Relaxed structures from a DFT study of interstitial H in amorphous Ga-Zn oxide (Ga:Zn = 1:2)

They can include metastable forms and reference structures, such as a clean host or a free molecule. Learned potentials proposed many of the starting structures, and made any amorphous part.

A periodic cell (Ga24O84Zn48), relaxed in r2SCAN:
156
Lattice="12.5606 0 0 0 12.5606 0 0 0 12.5606" pbc="T T T"
Zn 7.937 7.293 0.237
Zn 1.288 4.167 0.286
O 4.454 5.907 0.298
Zn 3.918 10.025 0.429
Zn 5.295 0.236 0.507
O 11.948 3.753 0.512
O 2.089 10.787 0.466
Ga 5.97 4.909 0.752
O 0.218 0.307 1.016
O 9.485 8.22 1.008
Ga 8.085 11.709 1.039
O 3.592 1.021 1.143
Zn 0.993 9.338 1.173
Ga 11.319 11.791 1.395
Zn 12.526 2.099 1.533
Zn 2.831 6.512 1.465
O 6.869 0.427 1.567
O 3.802 8.197 1.62
O 11.636 9.967 1.603
Ga 3.58 2.792 1.709
O 6.929 6.22 1.667
O 7.307 10.181 1.727
Zn 2.232 12.268 1.744
O 5.474 3.512 1.819
O 9.619 12.216 1.937
Zn 5.672 7.733 2.015
O 1.626 3.131 2.104
Zn 11.133 4.427 2.153
O 4.255 10.826 2.25
Zn 10.399 7.2 2.268
Zn 8.511 9.094 2.724
Ga 5.912 10.439 2.884
O 11.292 2.578 2.953
O 1.198 8.789 3.02
O 2.138 5.868 3.113
O 11.643 6.112 3.108
Zn 3.089 9.339 3.13
O 9.307 4.513 3.202
Zn 7.836 5.842 3.394
Zn 6.964 0.77 3.499
Zn 12.024 9.738 3.489
O 3.726 3.281 3.588
Ga 2.11 4.14 3.639
O 6.043 8.727 3.639
O 11.844 11.739 3.624
Ga 5.535 3.639 3.701
O 8.95 7.431 3.653
O 2.325 12.319 3.712
Zn 9.49 2.707 3.771
Zn 0.777 7.059 3.914
Zn 9.883 12.001 3.96
O 9.003 10.279 4.227
O 6.191 11.663 4.226
O 6.325 5.145 4.412
O 8.886 1.089 4.527
O 6.138 2.149 4.513
Zn 12.226 2.605 4.599
Zn 4.029 11.781 4.616
Ga 0.781 12.148 4.645
Zn 10.364 5.521 4.656
O 3.544 9.862 4.933
O 11.457 8.956 5.086
O 1.325 3.586 5.182
Zn 9.56 8.429 5.327
Zn 7.502 10.569 5.348
Zn 5.031 8.669 5.376
O 11.163 3.949 5.518
O 0.313 1.1 5.596
O 4.349 6.908 5.734
O 0.852 6.791 5.823
Ga 5.815 5.91 6.047
Zn 0.352 4.969 6.119
O 0.983 10.899 6.061
Zn 5.187 1.768 6.193
O 9.997 6.643 6.156
Zn 8.474 1.316 6.427
Ga 11.938 10.062 6.445
O 4.586 12.461 6.365
Zn 1.846 1.988 6.529
Zn 2.461 9.793 6.538
O 6.076 9.864 6.604
Zn 2.629 6.851 6.655
O 10.861 11.599 6.677
O 7.131 6.981 6.815
O 8.841 9.363 6.935
O 3.577 2.501 6.995
O 7.849 11.992 6.954
O 8.618 4.313 7.076
O 5.472 4.516 7.245
Zn 11.745 0.709 7.259
O 6.875 1.962 7.29
Zn 10.504 3.83 7.335
Ga 5.881 11.583 7.272
Ga 8.669 6.144 7.503
Zn 11.447 7.109 7.465
Ga 9.326 11.005 7.551
O 2.931 8.471 7.712
O 10.174 1.882 7.768
O 2.396 5.142 7.784
Zn 7.208 8.765 7.815
O 12.048 5.133 7.896
O 11.904 8.991 7.942
Ga 7.062 3.761 7.955
Ga 3.823 3.988 8.03
O 0.883 1.181 8.146
O 9.879 6.821 8.719
Ga 0.98 5.281 9.007
Zn 7.126 1.023 9.115
O 7.398 5.454 9.069
O 5.979 12.014 9.056
Zn 1.676 12.302 9.18
O 10.02 10.99 9.256
Zn 3.021 7.959 9.507
Ga 11.507 9.826 9.547
O 7.166 2.937 9.641
Zn 6.261 6.864 9.601
Ga 9.972 2 9.691
O 1.287 6.942 9.737
O 6.752 8.704 9.653
Zn 0.657 2.251 9.787
O 4 3.711 9.827
O 3.115 11.226 9.754
O 0.346 10.934 10.033
O 8.743 0.732 10.161
O 4.442 6.622 10.213
O 9.736 3.744 10.312
O 0.74 4.052 10.361
Ga 4.659 11.945 10.356
O 11.522 1.564 10.509
Ga 10.066 6.977 10.504
Ga 8.051 4.548 10.609
Zn 5.532 2.908 10.723
O 10.517 8.768 10.699
O 1.589 0.891 10.88
Ga 9.463 11.75 10.852
Zn 1.852 10.187 11.103
O 4.883 1.095 11.18
Zn 11.41 4.185 11.235
Zn 3.502 4.989 11.217
O 11.51 6.154 11.323
O 3.315 8.768 11.347
Zn 6.704 9.79 11.284
O 8.646 6.201 11.401
Zn 12.459 0.048 11.45
Ga 0.594 6.989 11.45
Zn 3.049 1.635 11.745
O 6.633 4.197 11.796
Ga 4.581 7.527 11.866
O 5.226 11.069 11.911
O 8.111 11.058 11.857
O 0.4 8.691 12.042
O 10.887 11.521 12.027
O 1.817 5.983 12.417
O 3.141 3.439 12.508
O 6.194 8.223 12.466
Zn 10.914 9.234 12.503

A periodic cell (Ga24HO84Zn48, charge +1), relaxed in r2SCAN:
157
Lattice="12.5606 0 0 0 12.5606 0 0 0 12.5606" pbc="T T T"
Zn 7.914 7.293 0.246
O 4.458 5.887 0.286
Zn 1.33 4.128 0.365
Zn 3.874 10.043 0.369
Zn 5.286 0.235 0.464
O 2.003 10.705 0.502
O 11.987 3.792 0.585
Ga 5.978 4.88 0.729
O 9.525 8.115 0.884
Ga 8.11 11.615 1.024
O 0.22 0.317 1.087
O 3.597 0.982 1.134
Zn 0.962 9.252 1.309
O 6.886 0.374 1.462
Zn 2.846 6.443 1.488
Ga 11.342 11.748 1.461
Zn 12.515 2.115 1.595
O 3.756 8.158 1.617
O 11.629 9.917 1.644
Ga 3.609 2.745 1.72
O 6.902 6.213 1.665
Zn 2.208 12.248 1.709
O 5.503 3.49 1.831
O 7.298 10.164 1.81
O 9.614 12.109 1.95
Zn 5.639 7.739 1.983
O 1.665 3.07 2.132
Zn 11.166 4.511 2.197
O 4.196 10.801 2.179
Zn 10.303 7.315 2.344
Ga 5.833 10.498 2.874
O 11.308 2.639 2.999
O 2.107 5.803 3.124
O 1.171 8.754 3.144
Zn 3.077 9.29 3.115
O 9.3 4.543 3.211
O 11.572 6.194 3.161
Zn 8.107 9.079 3.158
Zn 6.869 0.806 3.323
Zn 7.817 5.832 3.38
Zn 11.979 9.686 3.538
Zn 9.459 2.697 3.609
O 3.758 3.235 3.603
O 6.022 8.761 3.631
O 11.753 11.705 3.627
Ga 5.552 3.633 3.72
Ga 2.131 4.074 3.668
O 8.883 7.455 3.747
O 2.239 12.318 3.656
Zn 0.738 6.981 3.908
Zn 9.768 11.882 3.972
O 6.01 11.771 4.192
O 8.793 1.073 4.277
O 6.323 5.14 4.433
O 6.163 2.119 4.522
O 8.702 10.351 4.563
Zn 3.904 11.808 4.564
Ga 0.709 12.153 4.608
Zn 12.191 2.624 4.678
Zn 10.325 5.538 4.704
O 3.541 9.859 4.888
O 11.32 8.961 5.126
O 1.353 3.542 5.212
Zn 5.034 8.715 5.407
Zn 9.416 8.531 5.501
O 0.309 1.088 5.607
O 11.215 4.035 5.568
Zn 7.195 11.024 5.625
O 4.329 6.941 5.694
O 0.804 6.791 5.854
Zn 8.044 1.361 5.98
Ga 5.79 5.946 6.042
O 0.967 10.848 5.958
Zn 5.097 1.712 6.19
Zn 0.437 4.896 6.201
O 9.974 6.697 6.211
O 4.28 12.492 6.34
Zn 2.4 9.725 6.442
Ga 11.927 10.08 6.433
Zn 1.883 1.874 6.56
Zn 2.64 6.847 6.657
O 5.848 10.014 6.746
O 10.928 11.615 6.68
O 7.089 7.069 6.796
O 3.564 2.554 6.983
O 8.083 12.211 6.999
O 8.632 4.339 7.054
Zn 11.717 7.142 7.089
O 6.795 2.027 7.201
Zn 11.783 0.715 7.3
O 5.466 4.585 7.272
O 8.888 9.345 7.275
Zn 10.534 3.853 7.378
Ga 8.601 6.162 7.453
Ga 9.396 11.088 7.585
Ga 4.929 11.409 7.649
O 2.923 8.488 7.686
O 2.372 5.164 7.771
Zn 7.072 8.918 7.848
Ga 7.065 3.771 7.936
O 12.028 5.268 7.923
O 11.922 8.946 7.884
O 10.513 2.021 7.987
Ga 3.819 4.02 8.031
O 0.972 1.044 8.174
H 9.558 8.062 8.464
Zn 7.388 0.901 8.811
O 9.64 7.122 8.757
Ga 0.962 5.298 9.03
O 7.429 5.453 9.04
O 3.598 11.409 9.047
O 6.116 12.007 8.983
Zn 1.793 12.114 9.165
O 10.2 11.03 9.272
Zn 3.032 7.941 9.476
Ga 11.601 9.78 9.5
O 7.25 2.885 9.573
Zn 6.272 6.835 9.603
O 6.664 8.694 9.681
Ga 10.091 2.014 9.801
Zn 0.755 2.152 9.757
O 4.036 3.702 9.816
O 1.321 6.944 9.783
O 0.57 10.717 9.948
O 8.858 0.703 10.143
O 4.435 6.626 10.21
O 0.821 3.98 10.303
Ga 4.839 12.037 10.309
O 9.762 3.757 10.37
Zn 5.612 2.865 10.618
Ga 8.071 4.512 10.592
Ga 10.077 6.981 10.596
O 10.625 8.748 10.684
O 1.702 0.69 10.847
O 11.636 1.736 10.765
Ga 9.55 11.721 10.867
O 4.894 1.125 11.177
Zn 3.514 4.947 11.214
O 11.531 6.043 11.188
Zn 11.5 4.038 11.26
O 3.309 8.811 11.31
Zn 6.704 9.774 11.286
Zn 1.598 9.865 11.301
O 8.606 6.211 11.365
Ga 0.585 6.878 11.475
Zn 12.528 0.148 11.592
Zn 3.052 1.639 11.722
O 6.636 4.178 11.76
O 8.183 10.978 11.844
Ga 4.555 7.522 11.858
O 5.201 11.078 11.851
O 10.996 11.516 12.035
O 0.364 8.527 12.199
O 1.839 5.922 12.428
O 3.156 3.402 12.521
O 6.149 8.238 12.496
Zn 10.892 9.202 12.534

A periodic cell (Ga24HO84Zn48, charge +1), relaxed in HSE06:
157
Lattice="12.5606 0 0 0 12.5606 0 0 0 12.5606" pbc="T T T"
Zn 7.918 7.278 0.24
O 4.463 5.887 0.282
Zn 1.327 4.133 0.384
Zn 3.869 10.049 0.358
Zn 5.292 0.244 0.45
O 1.999 10.705 0.506
O 11.984 3.791 0.588
Ga 5.977 4.877 0.727
O 9.535 8.084 0.874
Ga 8.104 11.617 1.024
O 0.202 0.317 1.097
O 3.6 0.985 1.131
Zn 0.947 9.264 1.306
Ga 11.33 11.739 1.44
O 6.884 0.373 1.462
Zn 2.852 6.443 1.484
Zn 12.506 2.117 1.606
O 3.759 8.155 1.603
O 11.619 9.918 1.647
Ga 3.607 2.745 1.715
O 6.898 6.21 1.659
Zn 2.212 12.25 1.715
O 5.501 3.494 1.828
O 7.299 10.17 1.816
O 9.612 12.111 1.939
Zn 5.641 7.745 1.967
O 1.662 3.064 2.134
Zn 11.157 4.508 2.196
O 4.197 10.796 2.172
Zn 10.279 7.312 2.364
Ga 5.829 10.502 2.866
O 11.309 2.643 3.01
O 2.104 5.792 3.111
O 1.176 8.751 3.135
Zn 3.08 9.293 3.104
O 9.293 4.544 3.209
O 11.567 6.188 3.157
Zn 8.086 9.09 3.186
Zn 6.862 0.802 3.328
Zn 7.806 5.827 3.376
Zn 12.012 9.707 3.547
Zn 9.458 2.692 3.584
O 3.757 3.246 3.582
O 6.014 8.768 3.62
O 11.754 11.706 3.638
Ga 5.547 3.633 3.713
Ga 2.131 4.07 3.662
O 8.865 7.457 3.75
O 2.233 12.309 3.663
Zn 0.739 6.973 3.893
Zn 9.766 11.887 3.957
O 6.009 11.764 4.186
O 8.783 1.079 4.272
O 6.314 5.134 4.434
O 6.148 2.123 4.512
O 8.702 10.359 4.566
Zn 3.903 11.801 4.574
Ga 0.707 12.156 4.616
Zn 12.2 2.631 4.687
Zn 10.33 5.531 4.704
O 3.541 9.852 4.883
O 11.321 8.975 5.124
O 1.359 3.548 5.206
Zn 5.032 8.714 5.404
Zn 9.427 8.532 5.503
O 0.316 1.09 5.609
O 11.223 4.038 5.575
Zn 7.194 11.024 5.628
O 4.34 6.938 5.701
O 0.811 6.788 5.841
Zn 8.064 1.349 5.991
Ga 5.793 5.937 6.045
O 0.959 10.841 5.952
Zn 5.108 1.721 6.197
Zn 0.441 4.901 6.196
O 9.975 6.696 6.211
O 4.295 12.497 6.34
Zn 2.392 9.714 6.429
Ga 11.922 10.084 6.436
Zn 1.891 1.873 6.572
Zn 2.647 6.838 6.659
O 5.844 10.02 6.75
O 10.936 11.615 6.71
O 7.086 7.058 6.803
O 3.571 2.562 6.988
O 8.093 12.204 7
O 8.638 4.348 7.068
Zn 11.726 7.147 7.075
O 6.812 2.036 7.196
Zn 11.791 0.722 7.306
O 5.473 4.584 7.278
O 8.886 9.348 7.272
Zn 10.54 3.862 7.38
Ga 8.601 6.166 7.451
Ga 9.399 11.083 7.592
Ga 4.934 11.42 7.649
O 2.908 8.482 7.683
O 2.379 5.161 7.778
Zn 7.071 8.922 7.845
Ga 7.073 3.775 7.94
O 12.039 5.277 7.918
O 11.915 8.95 7.881
O 10.527 2.033 8
Ga 3.826 4.022 8.036
O 0.98 1.045 8.178
H 9.553 8.061 8.459
Zn 7.388 0.908 8.814
O 9.625 7.127 8.756
Ga 0.964 5.299 9.026
O 7.428 5.446 9.048
O 3.604 11.427 9.042
O 6.114 12.018 8.98
Zn 1.787 12.112 9.184
O 10.186 11.01 9.282
Zn 3.037 7.93 9.472
Ga 11.599 9.777 9.499
O 7.246 2.883 9.57
Zn 6.275 6.836 9.606
O 6.667 8.694 9.677
Ga 10.09 2.017 9.807
Zn 0.749 2.149 9.762
O 4.042 3.711 9.818
O 1.328 6.933 9.792
O 0.574 10.697 9.942
O 8.87 0.699 10.134
O 4.44 6.632 10.218
O 0.814 3.982 10.288
Ga 4.841 12.043 10.303
O 9.753 3.747 10.388
Zn 5.615 2.872 10.621
Ga 8.071 4.51 10.595
Ga 10.079 6.978 10.588
O 10.639 8.736 10.681
O 11.631 1.746 10.768
O 1.696 0.699 10.855
Ga 9.548 11.719 10.868
O 4.894 1.126 11.17
Zn 3.51 4.95 11.219
O 11.531 6.042 11.179
Zn 11.499 4.038 11.262
O 3.309 8.81 11.31
Zn 1.587 9.85 11.311
Zn 6.701 9.775 11.283
O 8.61 6.21 11.354
Ga 0.584 6.866 11.474
Zn 12.519 0.175 11.61
Zn 3.06 1.639 11.724
O 6.648 4.172 11.77
O 8.18 10.988 11.846
O 5.197 11.084 11.839
Ga 4.551 7.524 11.861
O 10.993 11.526 12.03
O 0.363 8.509 12.207
O 1.835 5.918 12.431
O 3.149 3.401 12.527
O 6.149 8.233 12.488
Zn 10.896 9.17 12.538

A periodic cell (Ga24HO84Zn48, charge +1), relaxed in r2SCAN:
157
Lattice="12.5606 0 0 0 12.5606 0 0 0 12.5606" pbc="T T T"
O 4.474 5.896 0.042
O 3.053 3.361 0.075
Zn 7.916 7.288 0.195
Zn 3.922 9.913 0.357
Zn 5.235 0.133 0.531
O 2.062 10.679 0.456
O 11.984 3.757 0.623
Zn 1.299 4.192 0.648
Ga 5.94 4.886 0.676
O 0.242 0.311 1.045
O 9.438 8.207 0.988
Ga 8.098 11.694 0.997
O 3.589 0.963 1.189
Zn 0.976 9.275 1.273
Ga 11.345 11.752 1.35
Zn 2.942 6.489 1.372
O 6.864 0.42 1.465
O 6.859 6.219 1.62
O 11.629 9.936 1.589
Zn 12.497 2.07 1.657
O 3.776 8.177 1.672
O 7.295 10.208 1.728
Zn 2.22 12.193 1.692
Ga 3.573 2.711 1.808
O 5.404 3.567 1.845
Zn 5.657 7.774 1.922
O 9.643 12.188 1.851
O 4.277 10.821 2.126
Zn 11.133 4.5 2.197
O 1.634 3.005 2.274
Zn 10.322 7.29 2.325
Ga 5.888 10.483 2.886
O 11.292 2.637 3.032
O 2.109 5.753 2.954
Zn 8.249 9.091 2.951
O 11.602 6.198 3.12
O 1.183 8.807 3.107
Zn 3.092 9.339 3.108
O 9.291 4.577 3.172
Zn 6.856 0.775 3.335
Zn 7.79 5.862 3.331
Zn 11.992 9.736 3.509
Zn 9.43 2.734 3.575
O 6.101 8.748 3.594
O 11.771 11.748 3.589
O 2.267 12.26 3.635
O 3.758 3.209 3.699
Ga 5.553 3.642 3.727
Ga 2.156 4.108 3.732
O 8.888 7.453 3.719
Zn 0.81 6.995 3.812
Zn 9.787 11.95 3.862
O 8.774 1.103 4.215
O 6.06 11.725 4.236
O 6.369 5.118 4.441
O 8.752 10.387 4.378
O 6.161 2.114 4.522
Zn 3.956 11.822 4.543
Ga 0.724 12.178 4.583
Zn 12.212 2.698 4.692
Zn 10.295 5.623 4.671
O 3.639 9.867 4.865
O 11.302 9.028 5.088
O 1.35 3.638 5.28
Zn 5.086 8.649 5.325
Zn 9.408 8.573 5.428
O 11.213 4.132 5.527
O 0.37 1.137 5.564
O 4.369 6.901 5.617
Zn 7.345 10.938 5.628
O 0.927 6.856 5.722
Zn 7.956 1.452 5.882
O 0.971 10.849 5.908
Ga 5.809 5.906 6.049
Zn 0.357 5.084 6.118
Zn 5.079 1.776 6.219
O 9.896 6.744 6.192
O 4.288 12.527 6.32
Zn 2.406 9.733 6.35
Ga 11.951 10.063 6.427
Zn 1.906 1.968 6.54
Zn 2.679 6.869 6.58
O 5.837 10.036 6.803
O 11.061 11.657 6.802
O 8.098 12.315 6.912
O 8.634 4.338 7.038
O 6.996 7.009 6.964
O 8.802 9.572 7.04
O 3.574 2.576 7.084
O 6.784 2.081 7.192
Zn 11.882 0.79 7.277
Zn 10.532 3.896 7.324
O 5.473 4.567 7.287
Zn 11.398 7.152 7.424
Ga 8.598 6.157 7.49
H 6.338 9.552 7.489
Ga 9.432 11.246 7.502
O 2.976 8.531 7.59
Ga 4.904 11.513 7.672
O 2.438 5.241 7.771
O 12.034 5.329 7.917
O 11.924 8.957 7.899
O 10.627 2.093 7.952
Ga 7.082 3.802 7.978
Ga 3.842 4.078 8.091
O 1.048 1.07 8.162
Zn 7.408 0.952 8.765
O 9.696 7.099 8.751
Zn 8.728 8.872 8.854
Ga 1.008 5.349 8.97
Zn 6.345 7.09 9.002
O 6.111 12.087 8.976
O 7.458 5.446 9.079
O 3.611 11.427 9.073
Zn 1.803 12.12 9.161
O 9.965 10.737 9.265
Zn 3.043 7.974 9.37
Ga 11.614 9.744 9.535
O 7.257 2.86 9.589
Ga 10.161 2.081 9.746
Zn 0.871 2.205 9.724
O 7.031 8.826 9.652
O 4.63 6.857 9.824
O 1.34 6.994 9.757
O 9.002 0.679 9.945
O 4.064 3.772 9.884
O 0.568 10.706 9.937
O 0.96 4.03 10.244
Ga 4.856 12.075 10.333
O 9.792 3.785 10.365
Ga 10.142 6.832 10.536
Ga 8.084 4.527 10.618
O 11.71 1.848 10.734
Zn 5.629 2.87 10.66
O 10.631 8.658 10.696
O 1.731 0.705 10.831
Ga 9.555 11.735 10.816
O 4.883 1.136 11.23
O 11.611 5.977 11.187
Zn 11.594 3.976 11.265
Zn 3.261 4.806 11.272
O 3.335 8.726 11.299
Zn 1.651 9.832 11.26
Zn 6.745 9.815 11.293
O 8.712 6.155 11.448
Ga 0.629 6.869 11.449
Ga 4.727 7.46 11.545
Zn 12.55 0.227 11.557
Zn 3.047 1.609 11.805
O 6.716 4.091 11.823
O 5.206 11.053 11.834
O 8.175 11.091 11.814
O 11.032 11.567 11.925
O 0.374 8.511 12.181
O 1.836 5.872 12.414
O 6.167 8.241 12.429
Zn 10.889 9.1 12.545

A periodic cell (Ga24HO84Zn48, charge +1), relaxed in HSE06:
157
Lattice="12.5606 0 0 0 12.5606 0 0 0 12.5606" pbc="T T T"
O 4.48 5.893 0.031
O 3.042 3.363 0.093
Zn 7.915 7.279 0.191
Zn 3.918 9.922 0.346
Zn 5.255 0.163 0.503
O 2.058 10.681 0.457
O 11.993 3.766 0.635
Zn 1.304 4.22 0.709
Ga 5.938 4.883 0.672
O 9.445 8.182 0.968
Ga 8.097 11.694 1
O 0.222 0.31 1.054
O 3.6 0.964 1.186
Zn 0.958 9.291 1.262
Ga 11.333 11.743 1.327
Zn 2.954 6.488 1.354
O 6.869 0.423 1.464
O 6.852 6.216 1.615
O 11.619 9.938 1.587
Zn 12.49 2.073 1.663
O 3.78 8.169 1.667
O 7.295 10.217 1.738
Zn 2.235 12.192 1.702
Ga 3.575 2.706 1.807
O 5.407 3.567 1.842
O 9.644 12.184 1.846
Zn 5.658 7.78 1.907
O 4.264 10.809 2.125
Zn 11.118 4.497 2.2
O 1.636 2.971 2.287
Zn 10.291 7.292 2.343
O 2.076 5.702 2.889
Ga 5.876 10.492 2.875
O 11.29 2.638 3.039
Zn 8.21 9.102 2.998
O 11.586 6.196 3.113
O 1.185 8.797 3.087
Zn 3.09 9.336 3.097
O 9.281 4.574 3.17
Zn 6.853 0.773 3.339
Zn 7.781 5.854 3.324
Zn 9.427 2.723 3.545
Zn 12.021 9.748 3.515
O 6.096 8.759 3.583
O 11.774 11.743 3.607
O 2.26 12.254 3.646
O 3.763 3.222 3.682
Ga 5.555 3.64 3.719
Ga 2.153 4.089 3.728
O 8.868 7.454 3.724
Zn 0.813 6.973 3.768
Zn 9.79 11.95 3.855
O 8.765 1.104 4.21
O 6.052 11.724 4.226
O 6.366 5.108 4.442
O 8.746 10.397 4.395
O 6.154 2.118 4.516
Zn 3.95 11.813 4.556
Ga 0.721 12.179 4.595
Zn 12.214 2.701 4.697
Zn 10.298 5.617 4.672
O 3.637 9.857 4.859
O 11.3 9.04 5.086
O 1.354 3.637 5.276
Zn 5.085 8.647 5.318
Zn 9.418 8.572 5.437
O 11.223 4.137 5.532
O 0.368 1.137 5.569
O 4.391 6.895 5.61
Zn 7.336 10.952 5.63
O 0.976 6.831 5.666
Zn 7.965 1.443 5.888
O 0.962 10.84 5.908
Zn 0.364 5.094 6.11
Ga 5.817 5.894 6.05
Zn 5.088 1.783 6.226
O 9.891 6.739 6.196
Zn 2.395 9.713 6.33
O 4.303 12.529 6.321
Ga 11.942 10.065 6.429
Zn 1.906 1.974 6.552
Zn 2.697 6.854 6.568
O 5.836 10.046 6.813
O 11.064 11.654 6.827
O 8.108 12.311 6.914
O 6.998 6.994 6.966
O 3.579 2.585 7.082
O 8.641 4.339 7.052
O 8.814 9.57 7.05
O 6.798 2.086 7.192
Zn 11.886 0.793 7.283
Zn 10.54 3.899 7.322
O 5.481 4.564 7.293
Ga 8.595 6.154 7.491
Zn 11.368 7.153 7.454
H 6.34 9.565 7.492
Ga 9.434 11.24 7.507
O 2.961 8.518 7.579
Ga 4.906 11.523 7.676
O 2.45 5.239 7.775
O 12.05 5.344 7.907
O 11.912 8.961 7.9
O 10.645 2.105 7.97
Ga 7.089 3.803 7.983
Ga 3.85 4.077 8.095
O 1.052 1.075 8.165
Zn 7.408 0.959 8.771
O 9.687 7.088 8.757
Zn 8.739 8.875 8.864
Ga 1.017 5.354 8.963
Zn 6.358 7.093 9.008
O 6.107 12.099 8.977
O 7.46 5.44 9.084
O 3.615 11.446 9.069
Zn 1.797 12.125 9.177
O 9.965 10.742 9.273
Zn 3.054 7.96 9.358
Ga 11.613 9.75 9.533
O 7.254 2.862 9.589
Zn 0.863 2.207 9.729
O 7.042 8.831 9.654
Ga 10.162 2.088 9.755
O 4.643 6.87 9.826
O 1.348 6.987 9.761
O 9.011 0.683 9.943
O 4.066 3.777 9.886
O 0.574 10.692 9.933
O 0.963 4.036 10.228
Ga 4.856 12.083 10.328
O 9.786 3.778 10.386
Ga 10.14 6.83 10.539
Ga 8.084 4.525 10.622
O 11.707 1.863 10.743
Zn 5.631 2.883 10.661
O 10.632 8.655 10.683
O 1.725 0.717 10.838
Ga 9.551 11.741 10.817
O 4.88 1.142 11.221
O 11.611 5.98 11.178
Zn 11.598 3.98 11.278
Zn 3.237 4.791 11.277
O 3.339 8.728 11.296
Zn 1.644 9.818 11.267
Zn 6.745 9.82 11.291
O 8.712 6.152 11.441
Ga 0.629 6.861 11.444
Ga 4.725 7.461 11.544
Zn 12.545 0.258 11.578
Zn 3.05 1.614 11.811
O 6.726 4.087 11.831
O 5.205 11.066 11.824
O 8.174 11.104 11.818
O 11.027 11.584 11.918
O 0.368 8.497 12.179
O 1.833 5.871 12.41
O 6.166 8.24 12.421
Zn 10.889 9.072 12.544

A periodic cell (Ga24HO84Zn48, charge +1), relaxed in r2SCAN:
157
Lattice="12.5606 0 0 0 12.5606 0 0 0 12.5606" pbc="T T T"
O 2.973 3.325 0.149
Zn 7.923 7.317 0.291
Zn 3.902 9.959 0.315
O 2.043 10.686 0.443
Zn 5.297 0.202 0.456
Ga 5.901 4.881 0.645
O 12.015 3.752 0.691
O 9.504 8.159 0.92
Zn 1.298 4.289 0.955
Ga 8.13 11.68 1.003
O 0.266 0.299 1.063
O 3.642 0.938 1.209
Zn 2.95 6.461 1.307
Zn 0.99 9.264 1.274
O 6.894 0.423 1.444
Ga 11.366 11.744 1.382
O 6.834 6.212 1.604
O 3.78 8.125 1.641
O 11.641 9.92 1.582
Zn 12.492 2.042 1.694
O 7.286 10.204 1.715
Zn 2.254 12.175 1.717
O 5.381 3.586 1.848
Ga 3.573 2.679 1.852
Zn 5.651 7.769 1.95
O 9.658 12.176 1.872
O 4.222 10.766 2.103
Zn 11.081 4.47 2.213
Zn 10.33 7.325 2.338
O 1.64 2.862 2.385
O 1.992 5.572 2.769
Ga 5.855 10.519 2.842
Zn 8.163 9.124 3.042
O 11.271 2.609 3.058
O 11.579 6.177 3.11
O 1.198 8.751 3.085
Zn 3.102 9.294 3.098
O 9.267 4.556 3.178
Zn 6.858 0.805 3.317
Zn 7.79 5.865 3.327
Zn 12.014 9.71 3.488
Zn 9.414 2.716 3.615
O 6.074 8.786 3.579
O 11.786 11.729 3.571
O 2.27 12.28 3.648
O 3.783 3.219 3.736
Ga 5.572 3.668 3.737
Zn 0.812 6.926 3.714
O 8.866 7.47 3.686
Ga 2.15 4.034 3.79
Zn 9.808 11.936 3.893
O 8.773 1.077 4.24
O 6.011 11.771 4.179
O 6.368 5.157 4.434
O 8.711 10.427 4.398
O 6.179 2.136 4.517
Zn 3.938 11.825 4.577
Ga 0.724 12.166 4.586
Zn 12.211 2.653 4.711
Zn 10.307 5.583 4.658
O 3.581 9.872 4.848
O 11.289 8.986 5.034
O 1.344 3.605 5.337
Zn 9.416 8.521 5.419
Zn 5.093 8.757 5.365
O 11.207 4.092 5.527
O 0.358 1.103 5.593
O 1.062 6.771 5.59
O 4.429 6.974 5.616
Zn 7.284 10.991 5.61
Zn 7.981 1.382 5.92
O 0.947 10.822 5.894
Zn 0.328 5.102 6.079
Ga 5.852 5.969 6.057
Zn 5.071 1.76 6.21
O 9.941 6.703 6.158
O 4.279 12.528 6.342
Zn 2.385 9.719 6.353
Ga 11.919 10.027 6.378
Zn 2.736 6.873 6.548
Zn 1.9 1.937 6.59
O 5.866 10.04 6.727
O 10.987 11.607 6.693
O 7.146 7.063 6.824
O 8.634 4.294 7.021
O 8.803 9.486 7.016
O 8.112 12.27 6.986
O 3.576 2.576 7.109
O 6.778 2.028 7.191
O 5.503 4.569 7.223
Zn 11.838 0.701 7.282
Zn 10.54 3.849 7.323
Ga 8.642 6.119 7.457
Zn 11.328 7.12 7.521
Ga 9.42 11.122 7.542
O 2.952 8.524 7.609
Ga 4.948 11.428 7.629
O 2.507 5.298 7.783
Zn 7.137 8.905 7.761
O 11.932 8.924 7.85
Ga 7.071 3.754 7.927
O 12.079 5.281 7.891
O 10.637 2.061 8
Ga 3.881 4.102 8.068
O 1.01 1.032 8.175
O 9.761 6.855 8.746
Zn 7.432 0.891 8.774
Ga 1.044 5.336 8.927
O 3.609 11.392 9.032
O 6.11 12.05 8.979
O 7.455 5.361 9.071
Zn 1.795 12.074 9.143
O 10.155 10.944 9.251
H 5.228 7.893 9.423
Zn 2.862 8.063 9.401
Ga 11.579 9.735 9.466
O 7.224 2.833 9.57
O 6.819 8.838 9.647
Zn 0.883 2.184 9.725
Ga 10.179 2.056 9.792
O 1.28 6.962 9.784
O 4.775 7.09 9.765
O 4.098 3.883 9.877
Zn 7.211 7.035 9.886
O 0.589 10.642 9.871
O 8.96 0.726 10.072
O 1.071 4.029 10.23
Ga 4.816 12.088 10.286
O 9.792 3.744 10.464
Ga 10.134 6.871 10.515
Zn 5.582 2.888 10.642
Ga 8.069 4.373 10.582
O 10.694 8.649 10.672
O 1.734 0.674 10.828
O 11.746 1.896 10.776
Ga 9.589 11.738 10.824
O 4.834 1.153 11.197
Zn 2.955 4.621 11.227
Zn 11.615 3.953 11.348
O 11.52 5.948 11.282
O 8.508 6.316 11.282
O 3.281 8.71 11.293
Zn 1.57 9.853 11.281
Zn 6.74 9.875 11.302
Ga 0.553 6.835 11.476
Zn 0 0.24 11.591
Ga 4.657 7.473 11.607
O 6.726 4.058 11.833
O 5.187 11.087 11.81
O 8.213 11.06 11.821
Zn 3 1.564 11.881
O 11.057 11.579 11.957
O 0.384 8.484 12.202
O 1.773 5.836 12.417
O 6.164 8.243 12.389
O 4.441 5.861 12.517
Zn 10.919 9.122 12.509
